Relaxed crystal structures

AgBe71 (P-62m), relaxed in r2SCAN:
{"group": "P-62m", "cell": {"a": 7.897, "c": 10.776}, "sites": [["Ag", "1a", 0, 0, 0], ["Be", "3f", 0.4981, 0, 0], ["Be", "2c", "1/3", "2/3", 0], ["Be", "6j", 0.1743, 0.3453, 0], ["Be", "6i", 0.1754, 0, 0.1738], ["Be", "6i", 0.6675, 0, 0.1684], ["Be", "12l", 0.1674, 0.5015, 0.1682], ["Be", "2e", 0, 0, 0.3354], ["Be", "6i", 0.499, 0, 0.3339], ["Be", "4h", "1/3", "2/3", 0.3343], ["Be", "12l", 0.1674, 0.3337, 0.3351], ["Be", "3g", 0.166, 0, 0.5], ["Be", "3g", 0.667, 0, 0.5], ["Be", "6k", 0.1664, 0.5, 0.5]]}

AgBe71 (P-62m), relaxed in PBEsol:
{"group": "P-62m", "cell": {"a": 7.872, "c": 10.742}, "sites": [["Ag", "1a", 0, 0, 0], ["Be", "3f", 0.4979, 0, 0], ["Be", "2c", "1/3", "2/3", 0], ["Be", "6j", 0.1746, 0.3452, 0], ["Be", "6i", 0.1753, 0, 0.1738], ["Be", "6i", 0.6672, 0, 0.1685], ["Be", "12l", 0.1674, 0.5013, 0.1682], ["Be", "2e", 0, 0, 0.3354], ["Be", "6i", 0.499, 0, 0.334], ["Be", "4h", "1/3", "2/3", 0.3343], ["Be", "12l", 0.1674, 0.3337, 0.3351], ["Be", "3g", 0.166, 0, 0.5], ["Be", "3g", 0.6669, 0, 0.5], ["Be", "6k", 0.1665, 0.5, 0.5]]}

Be71Al (P-62m), relaxed in r2SCAN:
{"group": "P-62m", "cell": {"a": 7.886, "c": 10.741}, "sites": [["Al", "1a", 0, 0, 0], ["Be", "3f", 0.5025, 0, 0], ["Be", "2c", "1/3", "2/3", 0], ["Be", "6j", 0.169, 0.3441, 0], ["Be", "6i", 0.1752, 0, 0.1719], ["Be", "6i", 0.6704, 0, 0.1668], ["Be", "12l", 0.167, 0.5035, 0.1678], ["Be", "2e", 0, 0, 0.3341], ["Be", "6i", 0.5006, 0, 0.3339], ["Be", "4h", "1/3", "2/3", 0.3343], ["Be", "12l", 0.1674, 0.3348, 0.3346], ["Be", "3g", 0.1667, 0, 0.5], ["Be", "3g", 0.667, 0, 0.5], ["Be", "6k", 0.1662, 0.5003, 0.5]]}

AuBe71 (P-62m), relaxed in r2SCAN:
{"group": "P-62m", "cell": {"a": 7.902, "c": 10.782}, "sites": [["Au", "1a", 0, 0, 0], ["Be", "3f", 0.4964, 0, 0], ["Be", "2c", "1/3", "2/3", 0], ["Be", "6j", 0.1763, 0.3455, 0], ["Be", "6i", 0.1753, 0, 0.1739], ["Be", "6i", 0.6649, 0, 0.1691], ["Be", "12l", 0.1676, 0.5008, 0.1683], ["Be", "2e", 0, 0, 0.3362], ["Be", "6i", 0.4982, 0, 0.3341], ["Be", "4h", "1/3", "2/3", 0.3343], ["Be", "12l", 0.1676, 0.3332, 0.3351], ["Be", "3g", 0.166, 0, 0.5], ["Be", "3g", 0.6665, 0, 0.5], ["Be", "6k", 0.1667, 0.4998, 0.5]]}

WBe71 (P-62m), relaxed in r2SCAN:
{"group": "P-62m", "cell": {"a": 7.922, "c": 10.763}, "sites": [["W", "1a", 0, 0, 0], ["Be", "3f", 0.5056, 0, 0], ["Be", "2c", "1/3", "2/3", 0], ["Be", "6j", 0.1642, 0.3483, 0], ["Be", "6i", 0.1876, 0, 0.1699], ["Be", "6i", 0.6872, 0, 0.1636], ["Be", "12l", 0.1667, 0.5134, 0.1681], ["Be", "2e", 0, 0, 0.3303], ["Be", "6i", 0.5031, 0, 0.3344], ["Be", "4h", "1/3", "2/3", 0.335], ["Be", "12l", 0.1671, 0.3361, 0.3342], ["Be", "3g", 0.1653, 0, 0.5], ["Be", "3g", 0.6687, 0, 0.5], ["Be", "6k", 0.1655, 0.5006, 0.5]]}

AuBe55 (P-6), relaxed in r2SCAN:
{"group": "P-6", "cell": {"a": 6.043, "c": 14.43}, "sites": [["Au", "1a", 0, 0, 0], ["Be", "3j", 0.301, 0.8583, 0], ["Be", "3j", 0.7096, 0.1508, 0], ["Be", "6l", 0.1994, 0.2481, 0.1317], ["Be", "6l", 0.6185, 0.5226, 0.128], ["Be", "2h", "1/3", "2/3", 0.1272], ["Be", "2g", 0, 0, 0.2541], ["Be", "6l", 0.2867, 0.8574, 0.2523], ["Be", "6l", 0.7157, 0.1441, 0.2524], ["Be", "6l", 0.1903, 0.238, 0.3766], ["Be", "6l", 0.6193, 0.5241, 0.3761], ["Be", "2h", "1/3", "2/3", 0.376], ["Be", "1b", 0, 0, 0.5], ["Be", "3k", 0.2857, 0.8573, 0.5], ["Be", "3k", 0.7144, 0.1427, 0.5]]}

Be71Cd (P-62m), relaxed in r2SCAN:
{"group": "P-62m", "cell": {"a": 7.919, "c": 10.776}, "sites": [["Cd", "1a", 0, 0, 0], ["Be", "3f", 0.4998, 0, 0], ["Be", "2c", "1/3", "2/3", 0], ["Be", "6j", 0.1751, 0.3494, 0], ["Be", "6i", 0.1788, 0, 0.1756], ["Be", "6i", 0.6683, 0, 0.1685], ["Be", "12l", 0.1676, 0.5025, 0.1684], ["Be", "2e", 0, 0, 0.3349], ["Be", "6i", 0.4993, 0, 0.3339], ["Be", "4h", "1/3", "2/3", 0.3345], ["Be", "12l", 0.1678, 0.3343, 0.3355], ["Be", "3g", 0.1659, 0, 0.5], ["Be", "3g", 0.667, 0, 0.5], ["Be", "6k", 0.1663, 0.5, 0.5]]}

AgAuBe68 (P-6), relaxed in r2SCAN:
{"group": "P-6", "cell": {"a": 6.074, "c": 18.127}, "sites": [["Au", "1a", 0, 0, 0], ["Ag", "1d", "1/3", "2/3", 0.5], ["Be", "3j", 0.3009, 0.8582, 0], ["Be", "3j", 0.7097, 0.1508, 0], ["Be", "6l", 0.1995, 0.2483, 0.1048], ["Be", "6l", 0.6184, 0.5226, 0.1019], ["Be", "2h", "1/3", "2/3", 0.101], ["Be", "2g", 0, 0, 0.2024], ["Be", "6l", 0.2868, 0.8572, 0.2005], ["Be", "6l", 0.7155, 0.144, 0.201], ["Be", "2h", "1/3", "2/3", 0.2985], ["Be", "6l", 0.0464, 0.8094, 0.2997], ["Be", "6l", 0.6189, 0.5232, 0.2992], ["Be", "6l", 0.1333, 0.4177, 0.3955], ["Be", "6l", 0.7122, 0.1412, 0.3986], ["Be", "2g", 0, 0, 0.3991], ["Be", "3k", 0.0348, 0.8107, 0.5], ["Be", "3k", 0.6254, 0.5175, 0.5]]}

AgAuBe68 (P3), relaxed in r2SCAN:
{"group": "P3", "cell": {"a": 6.073, "c": 18.135}, "sites": [["Au", "1a", 0, 0, 0], ["Ag", "1b", "1/3", "2/3", 0.3028], ["Be", "3d", 0.3009, 0.8581, -0.0005], ["Be", "3d", 0.7095, 0.1505, 0.0002], ["Be", "3d", 0.2004, 0.2474, 0.1047], ["Be", "3d", 0.6184, 0.5219, 0.1018], ["Be", "1b", "1/3", "2/3", 0.1003], ["Be", "3d", 0.1329, 0.4187, 0.1982], ["Be", "3d", 0.7133, 0.1425, 0.2016], ["Be", "1a", 0, 0, 0.2032], ["Be", "3d", 0.0348, 0.8106, 0.3035], ["Be", "3d", 0.6255, 0.5177, 0.3027], ["Be", "3d", 0.1334, 0.4176, 0.4074], ["Be", "3d", 0.7122, 0.1413, 0.4042], ["Be", "1a", 0, 0, 0.4047], ["Be", "1b", "1/3", "2/3", 0.5043], ["Be", "3d", 0.0465, 0.8094, 0.5036], ["Be", "3d", 0.6188, 0.5232, 0.5035], ["Be", "1a", 0, 0, 0.6015], ["Be", "3d", 0.2856, 0.8569, 0.6024], ["Be", "3d", 0.7142, 0.1426, 0.6019], ["Be", "1b", "1/3", "2/3", 0.701], ["Be", "3d", 0.1903, 0.238, 0.7001], ["Be", "3d", 0.6191, 0.5241, 0.7007], ["Be", "1a", 0, 0, 0.7976], ["Be", "3d", 0.2866, 0.8572, 0.7992], ["Be", "3d", 0.7157, 0.1441, 0.7991], ["Be", "3d", 0.1994, 0.2483, 0.8952], ["Be", "3d", 0.6184, 0.5226, 0.8981], ["Be", "1b", "1/3", "2/3", 0.8983]]}
